Relaxed structures from a DFT study of cyclo[CH(SiI)CHCHCHCH] adsorbed on Sc/Si-terminated ScSi(010) (axes c < a < b)

They can include metastable forms and reference structures, such as a clean host or a free molecule. Learned potentials proposed many of the starting structures, and made any amorphous part.

A slab (C5H5ISc32Si33), relaxed in rev-vdW-DF2 with the first 32 atoms held:
76
Lattice="10.8048 0 0 -0.896 10.7675 0 0 0 27.5" pbc="T T F"
Sc 0.619 0.673 6
Sc 6.022 0.673 6
Sc 3.096 3.365 6
Sc 8.499 3.365 6
Sc 0.171 6.057 6
Sc 5.574 6.057 6
Sc 2.648 8.749 6
Sc 8.051 8.749 6
Si 3.321 0.673 6.562
Si 8.723 0.673 6.562
Si 0.395 3.365 6.562
Si 5.798 3.365 6.562
Si 2.873 6.057 6.562
Si 8.275 6.057 6.562
Si -0.053 8.749 6.562
Si 5.35 8.749 6.562
Si 4.559 2.019 8.182
Si 9.961 2.019 8.182
Si 1.634 4.711 8.182
Si 7.036 4.711 8.182
Si 4.111 7.403 8.182
Si 9.514 7.403 8.182
Si 1.186 10.095 8.182
Si 6.588 10.095 8.182
Sc 1.858 2.019 8.744
Sc 7.26 2.019 8.744
Sc 4.335 4.711 8.744
Sc 9.738 4.711 8.744
Sc 1.41 7.403 8.744
Sc 6.812 7.403 8.744
Sc 3.887 10.095 8.744
Sc 9.289 10.095 8.744
Sc 4.555 2.016 10.941
Sc 9.965 2.027 10.936
Sc 1.63 4.699 10.94
Sc 7.035 4.723 10.944
Sc 4.114 7.396 10.933
Sc 1.188 10.087 10.932
Sc 6.587 10.094 10.93
Sc 9.508 7.401 10.953
Si 1.858 2.014 11.505
Si 7.257 2.03 11.495
Si 4.339 4.704 11.512
Si 9.733 4.721 11.502
Si 1.402 7.388 11.492
Si 6.816 7.398 11.53
Si 3.888 10.093 11.496
Si 9.287 10.092 11.486
Si 0.638 0.637 13.114
Si 6.025 0.672 13.145
Si 8.48 3.409 13.057
Si 0.179 6.029 13.125
Si 5.565 6.053 13.146
Si 8.043 8.787 13.113
Si 3.092 3.354 13.178
Si 2.64 8.736 13.159
Sc 3.321 0.656 13.586
Sc 8.737 0.728 13.636
Sc 2.863 6.049 13.575
Sc -0.072 8.709 13.61
Sc 5.345 8.755 13.58
Sc 0.344 3.311 13.663
Sc 5.836 3.359 13.685
Sc 8.282 6.103 13.967
H 6.523 2.966 15.619
C 9.313 6.986 16.09
H -0.621 7.647 16.137
I 9.629 1.902 16.22
H 10.261 4.969 16.217
C 8.021 5.061 16.248
C 9.352 5.565 16.165
C 7.165 6.217 16.239
C 7.952 7.384 16.164
H 7.593 8.411 16.175
H 6.08 6.195 16.32
Si 7.386 3.389 16.902

A slab (C5H5ISc32Si33), relaxed in rev-vdW-DF2 with the first 32 atoms held:
76
Lattice="10.8048 0 0 -0.896 10.7675 0 0 0 27.5" pbc="T T F"
Sc 0.619 0.673 6
Sc 6.022 0.673 6
Sc 3.096 3.365 6
Sc 8.499 3.365 6
Sc 0.171 6.057 6
Sc 5.574 6.057 6
Sc 2.648 8.749 6
Sc 8.051 8.749 6
Si 3.321 0.673 6.562
Si 8.723 0.673 6.562
Si 0.395 3.365 6.562
Si 5.798 3.365 6.562
Si 2.873 6.057 6.562
Si 8.275 6.057 6.562
Si -0.053 8.749 6.562
Si 5.35 8.749 6.562
Si 4.559 2.019 8.182
Si 9.961 2.019 8.182
Si 1.634 4.711 8.182
Si 7.036 4.711 8.182
Si 4.111 7.403 8.182
Si 9.514 7.403 8.182
Si 1.186 10.095 8.182
Si 6.588 10.095 8.182
Sc 1.858 2.019 8.744
Sc 7.26 2.019 8.744
Sc 4.335 4.711 8.744
Sc 9.738 4.711 8.744
Sc 1.41 7.403 8.744
Sc 6.812 7.403 8.744
Sc 3.887 10.095 8.744
Sc 9.289 10.095 8.744
Sc 4.559 2.019 10.934
Sc 9.969 2.011 10.943
Sc 1.633 4.712 10.944
Sc 7.027 4.71 10.939
Sc 4.12 7.396 10.943
Sc 9.508 7.408 10.931
Sc 1.185 10.104 10.939
Sc 6.592 10.091 10.931
Si 1.857 2.018 11.52
Si 7.265 2.021 11.492
Si 4.336 4.712 11.52
Si 9.721 4.7 11.481
Si 1.42 7.42 11.481
Si 6.818 7.395 11.51
Si 3.886 10.09 11.492
Si 9.298 10.09 11.51
Si 0.177 6.052 12.997
Si 8.487 3.366 13.147
Si 2.647 8.761 13.147
Si 8.036 8.762 13.113
Si 0.619 0.651 13.178
Si 6.02 0.675 13.15
Si 3.101 3.361 13.158
Si 5.597 6.059 13.178
Sc 3.326 0.67 13.586
Sc 8.715 0.672 13.585
Sc 5.801 3.36 13.586
Sc 5.35 8.757 13.584
Sc 0.385 3.406 13.664
Sc 2.832 6.064 13.661
Sc 8.359 6.076 13.699
Sc -0.065 8.664 13.698
Si 0.906 5.38 15.508
I 9.682 7.252 16.138
H 2.116 4.283 17.245
C 1.325 5.025 17.452
H 2.6 6.86 17.879
H 10.4 3.637 17.955
C 0.143 4.547 18.194
C 1.736 6.257 18.153
C 0.825 6.524 19.136
C -0.164 5.463 19.161
H 9.786 5.422 19.835
H 0.821 7.396 19.788

A slab (C5H5ISc32Si33), relaxed in rev-vdW-DF2 with the first 32 atoms held:
76
Lattice="10.8048 0 0 -0.896 10.7675 0 0 0 27.5" pbc="T T F"
Sc 0.619 0.673 6
Sc 6.022 0.673 6
Sc 3.096 3.365 6
Sc 8.499 3.365 6
Sc 0.171 6.057 6
Sc 5.574 6.057 6
Sc 2.648 8.749 6
Sc 8.051 8.749 6
Si 3.321 0.673 6.562
Si 8.723 0.673 6.562
Si 0.395 3.365 6.562
Si 5.798 3.365 6.562
Si 2.873 6.057 6.562
Si 8.275 6.057 6.562
Si -0.053 8.749 6.562
Si 5.35 8.749 6.562
Si 4.559 2.019 8.182
Si 9.961 2.019 8.182
Si 1.634 4.711 8.182
Si 7.036 4.711 8.182
Si 4.111 7.403 8.182
Si 9.514 7.403 8.182
Si 1.186 10.095 8.182
Si 6.588 10.095 8.182
Sc 1.858 2.019 8.744
Sc 7.26 2.019 8.744
Sc 4.335 4.711 8.744
Sc 9.738 4.711 8.744
Sc 1.41 7.403 8.744
Sc 6.812 7.403 8.744
Sc 3.887 10.095 8.744
Sc 9.289 10.095 8.744
Sc 4.556 2.007 10.94
Sc 9.961 2.031 10.944
Sc 7.039 4.704 10.933
Sc 4.113 7.395 10.932
Sc 9.512 7.402 10.93
Sc 1.189 10.102 10.936
Sc 6.585 10.091 10.941
Sc 1.629 4.709 10.953
Si 1.854 2.028 11.502
Si 7.265 2.012 11.512
Si 4.327 4.696 11.492
Si 9.742 4.706 11.53
Si 1.407 7.401 11.486
Si 6.814 7.401 11.496
Si 3.888 10.089 11.505
Si 9.287 10.106 11.494
Si 0.601 0.717 13.057
Si 3.105 3.337 13.124
Si 8.491 3.362 13.146
Si 0.164 6.095 13.113
Si 2.667 8.712 13.114
Si 8.055 8.748 13.145
Si 6.017 0.661 13.178
Si 5.565 6.044 13.159
Sc 5.789 3.357 13.575
Sc 2.853 6.017 13.61
Sc 8.27 6.063 13.58
Sc 5.35 8.732 13.586
Sc -0.039 8.804 13.636
Sc 3.27 0.619 13.663
Sc 8.762 0.667 13.685
Sc 0.405 3.411 13.967
H 9.451 0.274 15.617
C 1.443 4.291 16.088
H 2.317 4.949 16.134
H 2.385 2.271 16.213
C 0.145 2.37 16.247
C 1.478 2.87 16.162
C 10.098 3.529 16.24
C 0.083 4.694 16.164
H -0.272 5.722 16.176
I 0.852 9.976 16.221
H 9.012 3.511 16.322
Si 10.311 0.7 16.901

A slab (C5H5ISc32Si33), relaxed in rev-vdW-DF2 with the first 32 atoms held:
76
Lattice="10.8048 0 0 -0.896 10.7675 0 0 0 27.5" pbc="T T F"
Sc 0.619 0.673 6
Sc 6.022 0.673 6
Sc 3.096 3.365 6
Sc 8.499 3.365 6
Sc 0.171 6.057 6
Sc 5.574 6.057 6
Sc 2.648 8.749 6
Sc 8.051 8.749 6
Si 3.321 0.673 6.562
Si 8.723 0.673 6.562
Si 0.395 3.365 6.562
Si 5.798 3.365 6.562
Si 2.873 6.057 6.562
Si 8.275 6.057 6.562
Si -0.053 8.749 6.562
Si 5.35 8.749 6.562
Si 4.559 2.019 8.182
Si 9.961 2.019 8.182
Si 1.634 4.711 8.182
Si 7.036 4.711 8.182
Si 4.111 7.403 8.182
Si 9.514 7.403 8.182
Si 1.186 10.095 8.182
Si 6.588 10.095 8.182
Sc 1.858 2.019 8.744
Sc 7.26 2.019 8.744
Sc 4.335 4.711 8.744
Sc 9.738 4.711 8.744
Sc 1.41 7.403 8.744
Sc 6.812 7.403 8.744
Sc 3.887 10.095 8.744
Sc 9.289 10.095 8.744
Sc 4.554 2.035 10.94
Sc 9.964 1.994 10.946
Sc 1.64 4.704 10.921
Sc 7.011 4.711 10.946
Sc 4.122 7.404 10.933
Sc 9.507 7.409 10.922
Sc 1.186 10.106 10.934
Sc 6.604 10.091 10.94
Si 1.853 2.018 11.528
Si 7.26 2.019 11.486
Si 4.319 4.725 11.531
Si 9.72 4.692 11.494
Si 1.419 7.412 11.475
Si 6.811 7.398 11.528
Si 3.892 10.1 11.47
Si 9.305 10.08 11.531
Si 0.171 6.056 12.977
Si 6.023 0.675 13.146
Si 2.671 8.773 13.085
Si 0.627 0.638 13.191
Si 8.482 3.348 13.151
Si 3.091 3.378 13.17
Si 5.538 6.062 13.191
Si 8.065 8.745 13.17
Sc 3.33 0.669 13.585
Sc 8.72 0.674 13.591
Sc 5.799 3.363 13.591
Sc 5.345 8.758 13.584
Sc 0.385 3.402 13.667
Sc 2.751 6.087 13.725
Sc 8.312 6.05 13.665
Sc -0.013 8.63 13.726
Si 10.257 5.275 15.499
I 1.282 7.263 16.172
H 9.043 3.993 17.124
C 9.771 4.779 17.395
H 0.775 3.494 17.9
H 8.354 6.498 17.857
C 9.246 5.941 18.139
C 0.152 4.348 18.162
C 0.352 5.229 19.187
C 10.096 6.217 19.173
H 1.18 5.212 19.895
H 10.01 7.051 19.868
